Relaxed surfaces of AlZn (R-3m)

Miller indices refer to the conventional cell with roughly a = 2.8 Å, c = 27.2 Å. A slab's termination, or an adsorbate's site, needn't be the most stable one. Unless it was free, the lattice is the bulk crystal's, which may come from another functional.

A (0001) slab (2 Al and 2 Zn atoms), relaxed in r2SCAN:
4
Lattice="2.806 0 0 -1.403 2.4301 0 0 0 20.7126" pbc="T T F"
Zn 0 0 6.984
Al 0 1.62 9.22
Al 1.403 0.81 11.492
Zn 0 0 13.729

A (0001) slab with Cl added as an adsorbate (14 Al, 1 Cl and 14 Zn atoms), relaxed in r2SCAN with the first 14 atoms held:
29
Lattice="-1.403 7.2902 0 -7.015 2.4301 0 0 0 20.7126" pbc="T T F"
Zn 0 0 5.734
Zn -4.209 2.43 5.734
Zn -1.403 2.43 5.734
Zn -5.612 4.86 5.734
Zn -2.806 4.86 5.734
Zn -7.015 7.29 5.734
Zn -4.209 7.29 5.734
Al -2.806 1.62 7.97
Al -7.015 4.05 7.97
Al -4.209 4.05 7.97
Al -1.403 4.05 7.97
Al -5.612 6.48 7.97
Al -2.806 6.48 7.97
Al -7.015 8.91 7.97
Al -5.631 3.239 10.216
Al -7.006 5.687 10.216
Al -4.199 5.654 10.216
Al -1.403 5.67 10.215
Al -1.412 0.824 10.326
Al -2.813 3.225 10.326
Al -5.595 8.101 10.326
Zn -2.786 4.898 12.445
Zn -7.058 7.289 12.445
Zn -8.396 9.684 12.445
Zn -4.379 2.521 12.529
Zn -1.24 2.532 12.529
Zn -5.612 4.86 12.486
Zn -4.202 7.098 12.529
Cl -2.806 1.62 14.265

A (0001) slab with Cl added as an adsorbate (14 Al, 1 Cl and 14 Zn atoms), relaxed in r2SCAN with the first 14 atoms held:
29
Lattice="-1.403 7.2902 0 -7.015 2.4301 0 0 0 20.7126" pbc="T T F"
Zn 0 0 5.734
Zn -4.209 2.43 5.734
Zn -1.403 2.43 5.734
Zn -5.612 4.86 5.734
Zn -2.806 4.86 5.734
Zn -7.015 7.29 5.734
Zn -4.209 7.29 5.734
Al -2.806 1.62 7.97
Al -7.015 4.05 7.97
Al -4.209 4.05 7.97
Al -1.403 4.05 7.97
Al -5.612 6.48 7.97
Al -2.806 6.48 7.97
Al -7.015 8.91 7.97
Al -2.814 3.229 10.234
Al -5.621 3.254 10.239
Al -4.195 5.67 10.223
Al -5.624 8.11 10.249
Al -1.403 0.811 10.321
Al -7.002 5.673 10.259
Al -1.404 5.655 10.25
Zn -4.239 2.469 12.444
Zn -2.824 4.826 12.441
Zn -5.543 4.88 12.441
Zn -1.424 2.635 12.517
Zn -4.365 7.193 12.495
Zn -7.007 7.286 12.501
Zn -8.243 9.615 12.511
Cl -1.353 0.839 14.253

A (0001) slab with Cl added as an adsorbate (14 Al, 1 Cl and 14 Zn atoms), relaxed in r2SCAN with the first 14 atoms held:
29
Lattice="-1.403 7.2902 0 -7.015 2.4301 0 0 0 20.7126" pbc="T T F"
Zn 0 0 5.734
Zn -4.209 2.43 5.734
Zn -1.403 2.43 5.734
Zn -5.612 4.86 5.734
Zn -2.806 4.86 5.734
Zn -7.015 7.29 5.734
Zn -4.209 7.29 5.734
Al -2.806 1.62 7.97
Al -7.015 4.05 7.97
Al -4.209 4.05 7.97
Al -1.403 4.05 7.97
Al -5.612 6.48 7.97
Al -2.806 6.48 7.97
Al -7.015 8.91 7.97
Al -2.806 3.24 10.223
Al -7.013 5.664 10.24
Al -4.205 5.675 10.24
Al -5.618 8.101 10.24
Al -1.401 0.803 10.337
Al -5.619 3.242 10.337
Al -1.398 5.676 10.337
Zn -4.146 2.418 12.483
Zn -1.424 2.491 12.483
Zn -2.848 4.811 12.483
Zn -5.571 4.907 12.485
Zn -6.995 7.231 12.485
Zn -4.27 7.303 12.485
Zn 0 0 12.635
Cl 0 0 14.855
